Relaxed structures from a DFT study of gaseous ZrCl4(OMe2); name: tetrachloro(dimethyl ether)zirconium

They can include metastable forms and fragments. An ion may have rearranged or come apart. Learned potentials proposed many of the starting structures.

The neutral form of ZrCl4(OMe2) (2 C, 4 Cl, 6 H, 1 O and 1 Zr atoms, singlet), relaxed in ωB97X-D3(BJ):
14
pbc="F F F"
Zr 1.808 -0.196 0.58
Cl 2.38 -0.902 -1.58
Cl 1.144 2.04 0.922
Cl 3.974 0.051 1.402
Cl 1.106 -1.858 2.077
C -0.744 0.355 -1.454
O -0.413 -0.306 -0.222
C -1.496 -0.196 0.715
H -0.873 1.435 -1.276
H 0.077 0.182 -2.157
H -1.674 -0.078 -1.854
H -1.223 -0.767 1.609
H -1.66 0.862 0.974
H -2.405 -0.624 0.264

The cation of ZrCl4(OMe2) (2 C, 4 Cl, 6 H, 1 O and 1 Zr atoms, charge +1, doublet), relaxed in ωB97X-D3(BJ):
14
pbc="F F F"
Zr 1.623 -0.47 0.455
Cl 2.5 -1.086 -1.561
Cl 1.481 1.862 1.24
Cl 3.627 0.48 1.521
Cl 1.222 -2.234 1.847
C -0.779 0.363 -1.526
O -0.399 -0.15 -0.214
C -1.478 -0.059 0.761
H -1.014 1.433 -1.435
H 0.069 0.204 -2.201
H -1.653 -0.205 -1.875
H -1.11 -0.473 1.708
H -1.763 0.996 0.883
H -2.324 -0.66 0.397

The anion of ZrCl4(OMe2) (2 C, 4 Cl, 6 H, 1 O and 1 Zr atoms, charge -1, doublet), relaxed in ωB97X-D3(BJ):
14
pbc="F F F"
Zr 1.785 -0.167 0.662
Cl 2.444 -1.058 -1.531
Cl 1.031 2.168 0.886
Cl 3.969 0.255 1.692
Cl 1.014 -2.018 2.077
C -0.696 0.316 -1.493
O -0.437 -0.328 -0.25
C -1.512 -0.17 0.668
H -0.795 1.405 -1.343
H 0.157 0.103 -2.148
H -1.624 -0.091 -1.936
H -1.25 -0.738 1.569
H -1.644 0.896 0.919
H -2.442 -0.573 0.227

The neutral form of ZrCl3(OMe2) (2 C, 3 Cl, 6 H, 1 O and 1 Zr atoms, doublet), relaxed in ωB97X-D3(BJ):
13
pbc="F F F"
Zr 1.437 0.37 1.3
Cl 2.543 0.444 -0.808
Cl 0.202 2.05 2.444
Cl 2.697 -0.929 2.807
C -0.979 0.962 -0.727
O -0.416 -0.071 0.1
C -0.516 -1.375 -0.489
H -2.036 0.726 -0.927
H -0.909 1.899 -0.162
H -0.411 1.034 -1.668
H 0.044 -1.403 -1.437
H -0.08 -2.089 0.224
H -1.577 -1.618 -0.656

The cation of ZrCl3(OMe2) (2 C, 3 Cl, 6 H, 1 O and 1 Zr atoms, charge +1, singlet), relaxed in ωB97X-D3(BJ):
13
pbc="F F F"
Zr 1.4 0.449 1.177
Cl 3.269 0.188 -0.107
Cl 1.089 2.59 1.908
Cl 1.299 -1.115 2.837
C -1.278 0.891 -0.569
O -0.204 0.007 -0.114
C -0.251 -1.338 -0.685
H -2.238 0.445 -0.277
H -1.133 1.858 -0.072
H -1.198 0.998 -1.659
H -0.155 -1.259 -1.777
H 0.598 -1.903 -0.272
H -1.197 -1.811 -0.39

The anion of ZrCl3(OMe2) (2 C, 3 Cl, 6 H, 1 O and 1 Zr atoms, charge -1, singlet), relaxed in ωB97X-D3(BJ):
13
pbc="F F F"
Zr 1.656 0.57 1.059
Cl 3.786 0.999 2.117
Cl 0.171 2.134 2.229
Cl 2.372 -0.828 -0.842
C -0.941 0.807 -0.876
O -0.458 -0.061 0.141
C -0.793 -1.422 -0.081
H -2.04 0.718 -0.95
H -0.669 1.83 -0.581
H -0.473 0.561 -1.844
H -0.366 -1.776 -1.034
H -0.353 -1.997 0.745
H -1.893 -1.535 -0.083
